Relaxed structures: I4/mmm NbPd3(001) on P-3m1 CaMg2Sb2(0001)

6 cells of NbPd3(001) on 5 of CaMg2Sb2(0001), with [010] along [1-100]; the film is strained by +3.4% and −0.5% in the plane and −1.3% along its normal. The learned potential PET-MAD placed the film on the substrate, for up to three pairs of terminations. DFT then relaxed up to 6 Å on each side of the interface, with the rest of the substrate held and the rest of the film rigid, and the same atoms of each slab alone.

The interface (15 Ca, 30 Mg, 18 Nb, 54 Pd and 30 Sb atoms), relaxed in r2SCAN+rVV10:
147
Lattice="0 8.0572 0 -11.6295 -4.0286 0 0 0 46.08" pbc="T T F"
Mg -9.306 -2.681 7.049
Mg -6.981 1.347 7.049
Mg -2.329 1.347 7.049
Mg -4.655 5.376 7.049
Mg -0.003 5.376 7.049
Sb -6.979 -1.34 7.644
Sb -9.305 2.689 7.644
Sb -4.653 2.689 7.644
Sb -0.001 2.689 7.644
Sb -2.327 6.717 7.644
Ca -11.626 -4.027 9.6
Ca -9.3 0.002 9.6
Ca -4.648 0.002 9.6
Ca -6.974 4.031 9.6
Ca -2.322 4.031 9.6
Sb -9.304 -2.686 11.427
Sb -6.978 1.343 11.427
Sb -2.326 1.343 11.427
Sb -4.652 5.371 11.427
Sb 0 5.371 11.427
Mg -6.978 -1.343 12.354
Mg -9.304 2.686 12.354
Mg -4.652 2.686 12.354
Mg 0 2.686 12.354
Mg -2.326 6.714 12.354
Mg -9.304 -2.686 14.332
Mg -6.978 1.343 14.332
Mg -2.326 1.343 14.332
Mg -4.652 5.371 14.332
Mg 0 5.371 14.332
Sb -6.978 -1.343 15.26
Sb -9.304 2.686 15.26
Sb -4.652 2.686 15.26
Sb 0 2.686 15.26
Sb -2.326 6.714 15.26
Ca -9.304 0 17.112
Ca -4.652 0 17.112
Ca 0 0 17.112
Ca -6.978 4.029 17.112
Ca -2.326 4.029 17.112
Sb -9.304 -2.686 18.965
Sb -6.978 1.343 18.965
Sb -2.326 1.343 18.965
Sb -4.652 5.371 18.965
Sb 0 5.371 18.965
Mg -6.978 -1.343 19.892
Mg -9.304 2.686 19.892
Mg -4.652 2.686 19.892
Mg 0 2.686 19.892
Mg -2.326 6.714 19.892
Mg -9.304 -2.686 21.87
Mg -6.978 1.343 21.87
Mg -2.326 1.343 21.87
Mg -4.652 5.371 21.87
Mg 0 5.371 21.87
Sb -6.979 -1.339 22.812
Sb -9.287 2.676 22.785
Sb -4.653 2.69 22.813
Sb 0 2.697 22.778
Sb -2.344 6.704 22.784
Ca -0.003 8.004 24.521
Ca -9.328 0.045 24.636
Ca -4.687 -0.005 24.645
Ca -6.951 4.024 24.647
Ca -2.307 4.073 24.632
Sb -9.346 -2.716 26.245
Sb -2.293 1.312 26.239
Sb -0.009 5.26 26.702
Sb -4.643 5.488 26.748
Sb -7.001 1.461 26.753
Mg -0.006 2.508 27.122
Mg -7.143 -1.328 27.158
Mg -4.495 2.699 27.159
Mg -9.478 2.842 27.297
Mg -2.171 6.87 27.298
Pd -0.011 6.809 29.085
Pd -3.95 -1.266 29.194
Pd -7.7 2.766 29.197
Nb -9.617 -3.032 29.306
Nb -2.031 1.002 29.301
Nb -9.732 0.612 29.407
Nb -5.824 0.751 29.431
Nb -1.911 4.639 29.409
Nb -5.823 4.774 29.422
Pd -7.746 -1.235 29.545
Pd -3.898 2.802 29.547
Pd -0.006 2.768 29.558
Pd -9.7 2.772 31.184
Pd -1.945 6.801 31.185
Pd -5.777 -1.271 31.345
Pd -3.875 0.711 31.326
Pd -0.008 0.68 31.255
Pd -7.766 0.802 31.32
Pd -5.87 2.761 31.348
Pd -7.77 4.738 31.326
Pd -3.882 4.832 31.321
Pd -0.01 4.856 31.297
Pd -9.695 -1.25 31.435
Pd -1.947 2.777 31.435
Pd -9.72 -3.305 33.278
Nb -7.734 -1.262 33.323
Nb -3.849 -1.251 33.318
Pd -5.829 0.75 33.295
Pd -1.931 0.725 33.278
Pd -9.71 0.791 33.287
Nb -7.799 2.776 33.321
Nb -3.907 2.766 33.322
Nb -0.006 2.757 33.335
Pd -5.82 4.78 33.297
Pd -1.939 4.82 33.288
Nb -0.008 6.817 33.27
Pd -9.7 -1.257 35.238
Pd -5.823 -1.257 35.238
Pd -9.7 2.772 35.238
Pd -5.823 2.772 35.238
Pd -1.947 2.772 35.238
Pd -1.947 6.801 35.238
Pd -7.762 0.757 35.254
Pd -3.886 0.757 35.254
Pd -0.009 0.757 35.254
Pd -7.762 4.786 35.254
Pd -3.886 4.786 35.254
Pd -0.009 4.786 35.254
Pd -7.765 -1.256 37.229
Pd -3.888 -1.256 37.229
Pd -7.765 2.773 37.229
Pd -3.888 2.772 37.229
Pd -0.012 2.772 37.229
Pd -0.012 6.801 37.229
Nb -9.698 -3.265 37.256
Nb -9.698 0.763 37.256
Nb -5.821 0.763 37.256
Nb -1.945 0.763 37.256
Nb -5.821 4.792 37.256
Nb -1.945 4.792 37.256
Pd -9.7 -1.255 39.07
Pd -5.824 -1.254 39.07
Pd -7.762 0.759 39.067
Pd -3.885 0.759 39.067
Pd -0.009 0.759 39.067
Pd -9.7 2.774 39.07
Pd -5.824 2.774 39.07
Pd -1.947 2.774 39.07
Pd -7.762 4.788 39.067
Pd -3.885 4.788 39.067
Pd -0.009 4.788 39.067
Pd -1.947 6.803 39.07

The strained slab of I4/mmm NbPd3(001) alone (18 Nb and 54 Pd atoms), relaxed in r2SCAN+rVV10:
72
Lattice="0 8.0572 0 -11.6295 -4.0286 0 0 0 23.04" pbc="T T F"
Nb -9.703 -3.266 6.725
Pd -7.769 -1.253 6.667
Pd -3.891 -1.253 6.667
Nb -9.706 0.763 6.725
Nb -5.827 0.763 6.725
Nb -1.953 0.764 6.725
Pd -7.769 2.776 6.667
Pd -3.89 2.776 6.667
Pd -0.015 2.777 6.666
Nb -5.829 4.793 6.725
Nb -1.951 4.791 6.725
Pd -0.015 6.804 6.666
Pd -9.706 -1.252 8.634
Pd -5.829 -1.252 8.634
Pd -7.767 0.763 8.609
Pd -3.891 0.762 8.611
Pd -0.014 0.762 8.609
Pd -9.706 2.777 8.634
Pd -5.829 2.777 8.633
Pd -1.952 2.777 8.634
Pd -7.767 4.791 8.611
Pd -3.891 4.791 8.61
Pd -0.014 4.791 8.611
Pd -1.953 6.805 8.634
Pd -9.706 -3.267 10.603
Nb -7.767 -1.252 10.629
Nb -3.89 -1.252 10.629
Pd -9.705 0.762 10.603
Pd -5.829 0.762 10.603
Pd -1.952 0.762 10.603
Nb -7.767 2.777 10.629
Nb -3.89 2.777 10.629
Nb -0.014 2.777 10.629
Pd -5.829 4.79 10.603
Pd -1.953 4.791 10.603
Nb -0.014 6.805 10.629
Pd -9.705 -1.253 12.549
Pd -5.828 -1.253 12.549
Pd -9.705 2.776 12.549
Pd -5.828 2.776 12.549
Pd -1.952 2.776 12.549
Pd -1.952 6.805 12.549
Pd -7.767 0.761 12.564
Pd -3.891 0.762 12.564
Pd -0.014 0.761 12.564
Pd -7.767 4.79 12.564
Pd -3.891 4.79 12.564
Pd -0.014 4.79 12.564
Pd -7.77 -1.252 14.54
Pd -3.893 -1.252 14.54
Pd -7.77 2.777 14.54
Pd -3.893 2.776 14.54
Pd -0.017 2.776 14.54
Pd -0.017 6.805 14.54
Nb -9.703 -3.261 14.567
Nb -9.703 0.767 14.567
Nb -5.826 0.767 14.567
Nb -1.95 0.767 14.567
Nb -5.826 4.796 14.567
Nb -1.95 4.796 14.567
Pd -9.705 -1.251 16.38
Pd -5.829 -1.251 16.38
Pd -7.767 0.763 16.377
Pd -3.89 0.763 16.377
Pd -0.014 0.763 16.377
Pd -9.705 2.778 16.38
Pd -5.829 2.778 16.38
Pd -1.952 2.778 16.38
Pd -7.767 4.792 16.377
Pd -3.89 4.792 16.377
Pd -0.014 4.792 16.377
Pd -1.952 6.807 16.38

The interface (15 Ca, 30 Mg, 18 Nb, 54 Pd and 30 Sb atoms), relaxed in r2SCAN+rVV10:
147
Lattice="0 8.0572 0 -11.6295 -4.0286 0 0 0 46.08" pbc="T T F"
Mg -9.306 -2.681 7.099
Mg -6.981 1.347 7.099
Mg -2.329 1.347 7.099
Mg -4.655 5.376 7.099
Mg -0.003 5.376 7.099
Sb -6.979 -1.34 7.693
Sb -9.305 2.689 7.693
Sb -4.653 2.689 7.693
Sb -0.001 2.689 7.693
Sb -2.327 6.717 7.693
Ca -11.626 -4.027 9.649
Ca -9.3 0.002 9.649
Ca -4.648 0.002 9.649
Ca -6.974 4.031 9.649
Ca -2.322 4.031 9.649
Sb -9.304 -2.686 11.476
Sb -6.978 1.343 11.476
Sb -2.326 1.343 11.476
Sb -4.652 5.371 11.476
Sb 0 5.371 11.476
Mg -6.978 -1.343 12.403
Mg -9.304 2.686 12.403
Mg -4.652 2.686 12.403
Mg 0 2.686 12.403
Mg -2.326 6.714 12.403
Mg -9.304 -2.686 14.382
Mg -6.978 1.343 14.382
Mg -2.326 1.343 14.382
Mg -4.652 5.371 14.382
Mg 0 5.371 14.382
Sb -6.978 -1.343 15.309
Sb -9.304 2.686 15.309
Sb -4.652 2.686 15.309
Sb 0 2.686 15.309
Sb -2.326 6.714 15.309
Ca -9.304 0 17.162
Ca -4.652 0 17.162
Ca 0 0 17.162
Ca -6.978 4.029 17.162
Ca -2.326 4.029 17.162
Sb -9.304 -2.686 19.014
Sb -6.978 1.343 19.014
Sb -2.326 1.343 19.014
Sb -4.652 5.371 19.014
Sb 0 5.371 19.014
Mg -6.978 -1.343 19.941
Mg -9.304 2.686 19.941
Mg -4.652 2.686 19.941
Mg 0 2.686 19.941
Mg -2.326 6.714 19.941
Mg -9.304 -2.686 21.92
Mg -6.978 1.343 21.92
Mg -2.326 1.343 21.92
Mg -4.652 5.371 21.92
Mg 0 5.371 21.92
Sb -6.98 -1.347 22.845
Sb -9.301 2.682 22.845
Sb -2.326 6.7 22.828
Sb -11.626 -1.356 22.856
Sb -4.656 2.673 22.856
Ca -4.649 -0.08 24.645
Ca -0.005 7.975 24.645
Ca -9.321 0.005 24.701
Ca -6.963 4.033 24.701
Ca -2.325 4.028 24.677
Sb -2.33 1.321 26.392
Sb -9.04 -2.628 26.584
Sb -7.242 1.398 26.585
Sb -4.525 5.241 26.639
Sb -0.123 5.237 26.642
Mg -11.486 -1.542 27.017
Mg -4.802 2.493 27.02
Mg -6.583 -1.203 27.342
Mg -9.693 2.826 27.341
Mg -2.321 6.808 27.38
Pd -10.068 -3.196 29.164
Pd -8.218 -1.224 29.242
Pd -4.286 -1.211 29.172
Pd -10.125 0.783 29.21
Pd -6.202 0.832 29.165
Pd -2.321 0.868 29.156
Pd -8.055 2.803 29.242
Pd -6.146 4.81 29.205
Pd -0.355 6.848 29.174
Pd -2.32 4.83 29.276
Pd -4.208 2.847 29.387
Pd -0.432 2.848 29.388
Pd -6.221 -1.176 31.082
Nb -8.14 0.827 31.081
Nb -4.26 0.807 31.089
Nb -0.382 0.81 31.089
Pd -10.049 2.858 31.084
Nb -8.13 4.855 31.078
Nb -4.264 4.912 31.118
Nb -0.376 4.91 31.121
Pd -2.319 6.918 31.077
Pd -10.08 -1.197 31.158
Pd -6.191 2.834 31.156
Pd -2.321 2.831 31.213
Pd -10.075 -3.203 33.1
Pd -8.136 -1.177 33.121
Pd -4.266 -1.177 33.107
Pd -10.063 0.846 33.093
Pd -6.195 0.826 33.098
Pd -2.319 0.821 33.118
Pd -8.135 2.852 33.122
Pd -4.267 2.856 33.141
Pd -0.376 2.856 33.141
Pd -6.206 4.875 33.093
Pd -2.321 4.888 33.099
Pd -0.376 6.879 33.109
Nb -10.076 -1.177 35.038
Nb -6.199 -1.177 35.038
Nb -10.076 2.851 35.038
Nb -6.199 2.851 35.038
Nb -2.323 2.851 35.038
Nb -2.323 6.88 35.038
Pd -8.131 0.834 35.071
Pd -4.255 0.834 35.071
Pd -0.378 0.834 35.071
Pd -8.131 4.863 35.071
Pd -4.255 4.863 35.071
Pd -0.378 4.863 35.071
Pd -8.131 -1.181 37.038
Pd -4.255 -1.181 37.038
Pd -8.131 2.848 37.038
Pd -4.255 2.848 37.038
Pd -0.378 2.848 37.038
Pd -0.378 6.876 37.038
Pd -10.069 -3.194 37.057
Pd -10.069 0.834 37.057
Pd -6.192 0.834 37.057
Pd -2.316 0.834 37.057
Pd -6.192 4.863 37.057
Pd -2.316 4.863 37.057
Nb -8.132 0.838 38.921
Nb -4.255 0.838 38.921
Nb -0.379 0.838 38.921
Nb -8.132 4.867 38.921
Nb -4.255 4.867 38.921
Nb -0.379 4.867 38.921
Pd -10.072 -1.179 38.995
Pd -6.195 -1.179 38.995
Pd -10.072 2.849 38.995
Pd -6.195 2.849 38.995
Pd -2.319 2.849 38.995
Pd -2.319 6.878 38.995

The strained slab of I4/mmm NbPd3(001) alone (18 Nb and 54 Pd atoms), relaxed in r2SCAN+rVV10:
72
Lattice="0 8.0572 0 -11.6295 -4.0286 0 0 0 23.04" pbc="T T F"
Pd -10.074 -3.245 6.678
Pd -8.136 -1.231 6.656
Pd -4.259 -1.231 6.657
Pd -10.074 0.783 6.677
Pd -6.198 0.783 6.678
Pd -2.321 0.783 6.677
Pd -8.136 2.798 6.657
Pd -4.259 2.798 6.656
Pd -0.383 2.798 6.657
Pd -6.198 4.812 6.677
Pd -2.321 4.812 6.678
Pd -0.383 6.826 6.656
Pd -10.074 -1.23 8.485
Pd -6.198 -1.231 8.485
Nb -8.136 0.783 8.498
Nb -4.259 0.783 8.498
Nb -0.383 0.783 8.498
Pd -10.074 2.797 8.485
Pd -6.198 2.798 8.485
Pd -2.321 2.797 8.485
Nb -8.136 4.812 8.498
Nb -4.26 4.811 8.498
Nb -0.383 4.812 8.498
Pd -2.321 6.827 8.485
Pd -10.074 -3.245 10.483
Pd -8.136 -1.231 10.507
Pd -4.26 -1.231 10.507
Pd -10.074 0.783 10.483
Pd -6.197 0.783 10.483
Pd -2.321 0.783 10.483
Pd -8.136 2.797 10.507
Pd -4.26 2.797 10.507
Pd -0.383 2.797 10.507
Pd -6.197 4.812 10.483
Pd -2.321 4.812 10.483
Pd -0.383 6.826 10.507
Nb -10.077 -1.23 12.42
Nb -6.201 -1.23 12.42
Nb -10.077 2.798 12.42
Nb -6.201 2.798 12.42
Nb -2.324 2.798 12.42
Nb -2.324 6.827 12.42
Pd -8.133 0.781 12.453
Pd -4.256 0.781 12.453
Pd -0.38 0.781 12.453
Pd -8.133 4.81 12.453
Pd -4.256 4.81 12.453
Pd -0.38 4.81 12.453
Pd -10.07 -3.247 14.438
Pd -8.132 -1.234 14.42
Pd -4.256 -1.234 14.42
Pd -10.07 0.781 14.438
Pd -6.193 0.781 14.438
Pd -2.317 0.781 14.438
Pd -8.132 2.795 14.42
Pd -4.256 2.795 14.42
Pd -0.379 2.795 14.42
Pd -6.193 4.81 14.438
Pd -2.317 4.81 14.438
Pd -0.379 6.823 14.42
Nb -8.133 0.785 16.303
Nb -4.256 0.785 16.303
Nb -0.38 0.785 16.303
Nb -8.133 4.814 16.303
Nb -4.256 4.814 16.303
Nb -0.38 4.814 16.303
Pd -10.073 -1.232 16.377
Pd -6.196 -1.232 16.377
Pd -10.073 2.796 16.377
Pd -6.196 2.797 16.377
Pd -2.32 2.796 16.377
Pd -2.32 6.825 16.377
